Relaxed structures from a DFT study of the ligand transfer F* + Si(CH3)3(NMe2) → NMe2* + SiF(CH3)3, which hands NMe2 to a top Si atom (originally bonded to 3 O and 1 F) on α-cristobalite SiO2(101) with 4.9 F per nm²

They can include metastable forms and reference structures, such as a clean host or a free molecule. Learned potentials proposed many of the starting structures, and made any amorphous part.

A slab (C5F8H23NO56Si33), relaxed in r2SCAN+rVV10 with the first 40 atoms held:
126
Lattice="12.8567 0 0 -2.0524 12.6918 0 0 0 25" pbc="T T F"
H 7.08 2.814 6
H 3.353 5.987 6
H -0.375 9.16 6
H 8.755 12.333 6
H 1.73 0.184 6.474
H 10.859 3.357 6.474
H 7.132 6.53 6.474
H 3.405 9.703 6.474
O 5.86 1.102 7.332
O 2.133 4.275 7.332
O 11.262 7.448 7.332
O 7.535 10.621 7.332
Si 6.589 2.542 7.355
Si 2.862 5.715 7.355
Si -0.866 8.888 7.355
Si 8.264 12.061 7.355
Si 2.254 0.295 7.843
O 9.267 0.518 7.774
Si 11.383 3.467 7.843
O 5.539 3.691 7.774
Si 7.656 6.64 7.843
O 1.812 6.864 7.774
Si 3.929 9.813 7.843
O 10.941 10.037 7.774
O 0 2.816 7.898
O 9.129 5.989 7.898
O 5.402 9.162 7.898
O 1.675 12.335 7.898
Si 5.232 0.017 8.345
O 2.383 1.84 8.29
Si 1.505 3.19 8.345
O 11.512 5.013 8.29
Si 10.634 6.363 8.345
O 7.785 8.186 8.29
Si 6.907 9.536 8.345
O 4.058 11.358 8.29
O 7.806 2.577 8.414
O 4.078 5.75 8.414
O 0.351 8.923 8.414
O 9.481 12.096 8.414
Si 9.104 1.719 8.846
Si 5.377 4.892 8.845
Si 1.648 8.065 8.845
Si 10.778 11.237 8.845
O 10.408 2.673 8.865
O 6.68 5.848 8.865
O 2.953 9.019 8.866
O -0.774 12.193 8.866
O 5.259 0.643 9.835
O 1.534 3.817 9.835
O 10.669 6.996 9.832
O 6.937 10.167 9.833
O 8.901 1.127 10.331
O 5.184 4.298 10.33
O 1.441 7.47 10.33
O 10.575 10.642 10.33
Si 4.703 0.363 11.323
O 0.242 2.1 11.318
Si 0.979 3.538 11.323
O 9.378 5.265 11.291
Si 10.109 6.707 11.316
O 5.626 8.45 11.293
Si 6.372 9.883 11.317
O 1.903 11.622 11.314
O 3.657 1.52 11.734
O -0.068 4.693 11.736
O 9.056 7.856 11.732
O 5.329 11.039 11.732
Si 9.508 1.27 11.824
Si 5.788 4.454 11.823
Si 2.048 7.62 11.821
Si -1.678 10.788 11.823
O 10.981 0.614 11.888
O 7.261 3.804 11.905
O 3.516 6.956 11.887
O -0.208 10.128 11.896
O 9.653 2.822 12.247
O 5.919 6.01 12.236
O 2.195 9.173 12.24
O -1.533 12.34 12.245
Si 12.488 0.987 12.309
Si 8.775 4.166 12.304
Si 5.023 7.343 12.298
Si 1.301 10.507 12.309
O 5.915 0.397 12.386
O 2.193 3.58 12.386
O 11.316 6.743 12.386
O 7.582 9.906 12.385
O 8.53 0.484 12.828
Si 3.5 2.732 12.791
O 4.804 3.668 12.821
Si -0.233 5.899 12.798
O 1.064 6.847 12.833
Si 8.891 9.062 12.793
O 10.189 10.01 12.827
Si 5.17 12.244 12.799
F 12.526 1.558 13.774
F 8.854 4.766 13.756
F 5.06 7.94 13.752
F 1.342 11.079 13.773
F 3.297 2.146 14.231
F -0.437 5.312 14.235
F 8.688 8.473 14.23
F 4.964 11.641 14.23
H 6.243 2.132 14.553
H 4.144 5.306 14.804
H 6.623 5.997 14.823
H 7.824 2.779 15.022
C 6.93 2.268 15.391
H 7.24 1.279 15.739
C 4.253 5.161 15.893
C 6.559 5.846 15.91
H 3.554 4.38 16.194
N 5.603 4.82 16.27
H 7.559 5.588 16.261
H 3.938 6.099 16.37
H 6.285 6.811 16.354
H 3.94 2.056 16.656
Si 6.13 3.253 16.78
C 4.663 2.305 17.434
H 8.315 3.959 17.774
H 5.009 1.363 17.867
C 7.415 3.448 18.124
H 4.143 2.857 18.22
H 7.727 2.467 18.491
H 7.018 4.013 18.97

A slab (C5F8H23NO56Si33), relaxed in r2SCAN+rVV10 with the first 40 atoms held:
126
Lattice="12.8567 0 0 -2.0524 12.6918 0 0 0 25" pbc="T T F"
H 7.08 2.814 6
H 3.353 5.987 6
H -0.375 9.16 6
H 8.755 12.333 6
H 1.73 0.184 6.474
H 10.859 3.357 6.474
H 7.132 6.53 6.474
H 3.405 9.703 6.474
O 5.86 1.102 7.332
O 2.133 4.275 7.332
O 11.262 7.448 7.332
O 7.535 10.621 7.332
Si 6.589 2.542 7.355
Si 2.862 5.715 7.355
Si -0.866 8.888 7.355
Si 8.264 12.061 7.355
Si 2.254 0.295 7.843
O 9.267 0.518 7.774
Si 11.383 3.467 7.843
O 5.539 3.691 7.774
Si 7.656 6.64 7.843
O 1.812 6.864 7.774
Si 3.929 9.813 7.843
O 10.941 10.037 7.774
O 0 2.816 7.898
O 9.129 5.989 7.898
O 5.402 9.162 7.898
O 1.675 12.335 7.898
Si 5.232 0.017 8.345
O 2.383 1.84 8.29
Si 1.505 3.19 8.345
O 11.512 5.013 8.29
Si 10.634 6.363 8.345
O 7.785 8.186 8.29
Si 6.907 9.536 8.345
O 4.058 11.358 8.29
O 7.806 2.577 8.414
O 4.078 5.75 8.414
O 0.351 8.923 8.414
O 9.481 12.096 8.414
Si 9.104 1.719 8.846
Si 5.376 4.891 8.846
Si 1.649 8.065 8.846
Si 10.778 11.238 8.845
O 10.408 2.673 8.865
O 6.68 5.846 8.865
O 2.953 9.02 8.865
O -0.774 12.192 8.866
O 5.27 0.641 9.833
O 1.533 3.816 9.835
O 10.665 6.992 9.834
O 6.934 10.168 9.833
O 8.9 1.132 10.333
O 5.174 4.301 10.333
O 1.449 7.472 10.332
O 10.573 10.644 10.329
Si 4.697 0.369 11.314
O 0.23 2.107 11.318
Si 0.974 3.542 11.323
O 9.361 5.267 11.294
Si 10.1 6.706 11.317
O 5.627 8.444 11.288
Si 6.367 9.882 11.316
O 1.892 11.63 11.307
O 3.656 1.537 11.699
O -0.071 4.702 11.729
O 9.051 7.86 11.728
O 5.318 11.033 11.733
Si 9.499 1.276 11.828
Si 5.77 4.45 11.83
Si 2.046 7.629 11.827
Si -1.684 10.794 11.824
O 10.973 0.623 11.899
O 7.242 3.797 11.908
O 3.515 6.968 11.913
O -0.214 10.134 11.901
O 5.913 6.005 12.245
O 2.189 9.184 12.24
O -1.54 12.347 12.243
Si 12.482 0.994 12.313
O 9.636 2.828 12.26
Si 8.754 4.17 12.307
Si 5.03 7.346 12.304
Si 1.295 10.517 12.307
O 5.902 0.396 12.387
O 2.182 3.58 12.39
O 11.304 6.742 12.39
O 7.575 9.909 12.386
O 8.519 0.482 12.825
Si 3.486 2.72 12.787
O 4.783 3.666 12.829
Si -0.239 5.903 12.795
O 1.054 6.858 12.833
Si 8.886 9.066 12.791
O 10.182 10.017 12.827
Si 5.158 12.241 12.796
F 12.526 1.563 13.777
F 8.816 4.785 13.756
F 5.094 7.95 13.754
F 1.34 11.094 13.769
F 3.254 2.069 14.192
F -0.438 5.311 14.232
F 8.685 8.476 14.228
F 4.952 11.65 14.233
H 6.48 2.096 14.43
H 4.628 5.608 14.91
H 7.714 3.099 15.208
H 6.265 5.063 15.299
C 7.001 2.289 15.371
H 7.577 1.398 15.634
C 5.26 5.196 15.708
H 2.72 4.498 15.855
N 4.718 3.939 16.172
H 4.146 0.859 16.32
H 5.317 5.962 16.497
C 3.357 4.076 16.644
Si 5.781 2.691 16.736
H 2.942 3.105 16.913
C 4.777 1.174 17.152
H 5.456 0.348 17.383
H 3.272 4.743 17.517
H 4.141 1.322 18.027
H 7.358 4.114 18.03
C 6.762 3.222 18.241
H 7.451 2.439 18.57
H 6.104 3.457 19.081

A slab (C5F8H23NO56Si33), relaxed in r2SCAN+rVV10 with the first 40 atoms held:
126
Lattice="12.8567 0 0 -2.0524 12.6918 0 0 0 25" pbc="T T F"
H 7.08 2.814 6
H 3.353 5.987 6
H -0.375 9.16 6
H 8.755 12.333 6
H 1.73 0.184 6.474
H 10.859 3.357 6.474
H 7.132 6.53 6.474
H 3.405 9.703 6.474
O 5.86 1.102 7.332
O 2.133 4.275 7.332
O 11.262 7.448 7.332
O 7.535 10.621 7.332
Si 6.589 2.542 7.355
Si 2.862 5.715 7.355
Si -0.866 8.888 7.355
Si 8.264 12.061 7.355
Si 2.254 0.295 7.843
O 9.267 0.518 7.774
Si 11.383 3.467 7.843
O 5.539 3.691 7.774
Si 7.656 6.64 7.843
O 1.812 6.864 7.774
Si 3.929 9.813 7.843
O 10.941 10.037 7.774
O 0 2.816 7.898
O 9.129 5.989 7.898
O 5.402 9.162 7.898
O 1.675 12.335 7.898
Si 5.232 0.017 8.345
O 2.383 1.84 8.29
Si 1.505 3.19 8.345
O 11.512 5.013 8.29
Si 10.634 6.363 8.345
O 7.785 8.186 8.29
Si 6.907 9.536 8.345
O 4.058 11.358 8.29
O 7.806 2.577 8.414
O 4.078 5.75 8.414
O 0.351 8.923 8.414
O 9.481 12.096 8.414
Si 9.104 1.719 8.846
Si 5.378 4.892 8.845
Si 1.649 8.065 8.846
Si 10.779 11.238 8.845
O 10.408 2.674 8.866
O 6.68 5.848 8.865
O 2.953 9.019 8.865
O -0.774 12.193 8.866
O 5.261 0.643 9.835
O 1.534 3.819 9.834
O 10.663 6.995 9.832
O 6.937 10.164 9.833
O 8.902 1.128 10.332
O 5.183 4.3 10.331
O 1.445 7.472 10.331
O 10.576 10.642 10.329
Si 4.699 0.367 11.321
O 0.227 2.105 11.305
Si 0.969 3.541 11.319
O 9.36 5.274 11.294
Si 10.099 6.712 11.316
O 5.62 8.456 11.304
Si 6.369 9.889 11.317
O 1.902 11.624 11.315
O 3.652 1.525 11.726
O -0.075 4.699 11.727
O 9.051 7.867 11.729
O 5.326 11.05 11.719
Si 9.504 1.276 11.827
Si 5.779 4.459 11.827
Si 2.044 7.624 11.826
Si -1.681 10.794 11.823
O 10.975 0.618 11.9
O 7.249 3.803 11.921
O 3.514 6.962 11.903
O -0.21 10.134 11.902
O 9.646 2.829 12.245
O 5.917 6.013 12.241
O 2.19 9.177 12.245
O -1.534 12.348 12.237
Si 12.485 0.993 12.306
Si 8.766 4.172 12.309
Si 5.023 7.347 12.308
Si 1.299 10.512 12.313
O 5.908 0.405 12.389
O 2.176 3.573 12.389
O 11.306 6.747 12.385
O 7.576 9.917 12.387
O 8.521 0.493 12.829
Si 3.488 2.73 12.788
O 4.783 3.679 12.821
Si -0.242 5.901 12.794
O 1.055 6.851 12.832
Si 8.886 9.072 12.792
O 10.185 10.02 12.828
Si 5.164 12.248 12.793
F 12.541 1.569 13.767
F 8.848 4.772 13.76
F 5.069 7.933 13.766
F 1.343 11.087 13.775
F 3.294 2.14 14.227
F -0.447 5.309 14.229
F 8.683 8.482 14.229
F 4.958 11.634 14.219
H 6.383 2.328 14.675
H 6.452 4.709 14.823
H 8.013 2.748 15.24
H 4.928 5.444 15.365
C 7.081 2.249 15.513
C 5.995 5.303 15.613
H 6.464 6.295 15.595
H 7.301 1.189 15.663
H 4.014 2.261 16.664
N 6.194 4.668 16.894
Si 6.367 2.956 17.094
C 4.74 2.107 17.466
H 4.873 1.028 17.586
H 4.59 5.646 17.896
C 5.673 5.464 17.987
H 6.168 6.441 18.027
H 8.512 3.092 18.335
H 4.298 2.486 18.391
C 7.537 2.635 18.517
H 7.686 1.562 18.658
H 5.846 4.966 18.943
H 7.155 3.03 19.461

A slab (C2F7H14NO56Si32), relaxed in r2SCAN+rVV10 with the first 40 atoms held:
112
Lattice="12.8567 0 0 -2.0524 12.6918 0 0 0 25" pbc="T T F"
H 7.08 2.814 6
H 3.353 5.987 6
H -0.375 9.16 6
H 8.755 12.333 6
H 1.73 0.184 6.474
H 10.859 3.357 6.474
H 7.132 6.53 6.474
H 3.405 9.703 6.474
O 5.86 1.102 7.332
O 2.133 4.275 7.332
O 11.262 7.448 7.332
O 7.535 10.621 7.332
Si 6.589 2.542 7.355
Si 2.862 5.715 7.355
Si -0.866 8.888 7.355
Si 8.264 12.061 7.355
Si 2.254 0.295 7.843
O 9.267 0.518 7.774
Si 11.383 3.467 7.843
O 5.539 3.691 7.774
Si 7.656 6.64 7.843
O 1.812 6.864 7.774
Si 3.929 9.813 7.843
O 10.941 10.037 7.774
O 0 2.816 7.898
O 9.129 5.989 7.898
O 5.402 9.162 7.898
O 1.675 12.335 7.898
Si 5.232 0.017 8.345
O 2.383 1.84 8.29
Si 1.505 3.19 8.345
O 11.512 5.013 8.29
Si 10.634 6.363 8.345
O 7.785 8.186 8.29
Si 6.907 9.536 8.345
O 4.058 11.358 8.29
O 7.806 2.577 8.414
O 4.078 5.75 8.414
O 0.351 8.923 8.414
O 9.481 12.096 8.414
Si 9.104 1.719 8.844
Si 5.375 4.889 8.849
Si 1.649 8.064 8.844
Si 10.779 11.238 8.844
O 10.408 2.674 8.866
O 6.679 5.846 8.864
O 2.953 9.021 8.866
O -0.774 12.192 8.866
O 5.244 0.657 9.83
O 1.535 3.832 9.824
O 10.671 6.991 9.835
O 6.943 10.163 9.834
O 8.91 1.122 10.33
O 5.175 4.29 10.331
O 1.453 7.47 10.331
O 10.578 10.645 10.331
Si 4.737 0.392 11.339
Si 1.031 3.554 11.328
O 9.402 5.261 11.318
Si 10.132 6.701 11.326
O 5.694 8.425 11.328
Si 6.415 9.869 11.33
O 0.323 2.101 11.352
O 1.975 11.629 11.359
O -0.049 4.683 11.743
O 11.035 0.63 11.838
Si 9.553 1.266 11.808
O 3.702 1.519 11.819
Si 5.793 4.414 11.823
Si 2.082 7.613 11.813
O 9.081 7.847 11.753
O -0.164 10.134 11.843
Si -1.641 10.783 11.81
O 5.361 11.008 11.764
O 7.277 3.771 11.854
O 3.554 6.958 11.865
O 9.676 2.815 12.245
O 5.946 5.971 12.242
O 2.226 9.164 12.241
O 6.005 0.433 12.342
Si 12.534 0.983 12.308
Si 8.775 4.146 12.297
Si 5.063 7.309 12.304
Si 1.335 10.5 12.304
O -1.498 12.329 12.252
O 2.264 3.652 12.351
O 11.352 6.748 12.383
O 7.643 9.927 12.376
O 8.605 0.458 12.829
Si -0.2 5.899 12.792
O 1.105 6.836 12.831
Si 8.937 9.067 12.799
O 10.254 9.99 12.83
Si 5.223 12.247 12.786
Si 3.488 2.731 12.895
O 4.845 3.635 12.852
F 12.517 1.527 13.785
F 8.792 4.713 13.764
F 5.081 7.875 13.772
F 1.324 11.03 13.787
F -0.401 5.321 14.238
F 8.72 8.502 14.245
F 4.971 11.709 14.239
H 4.668 0.758 14.446
N 3.099 2.171 14.427
H 1.526 3.531 14.77
C 3.978 1.248 15.133
C 2.175 2.854 15.322
H 3.392 0.468 15.626
H 1.541 2.122 15.831
H 4.572 1.768 15.895
H 2.712 3.432 16.084
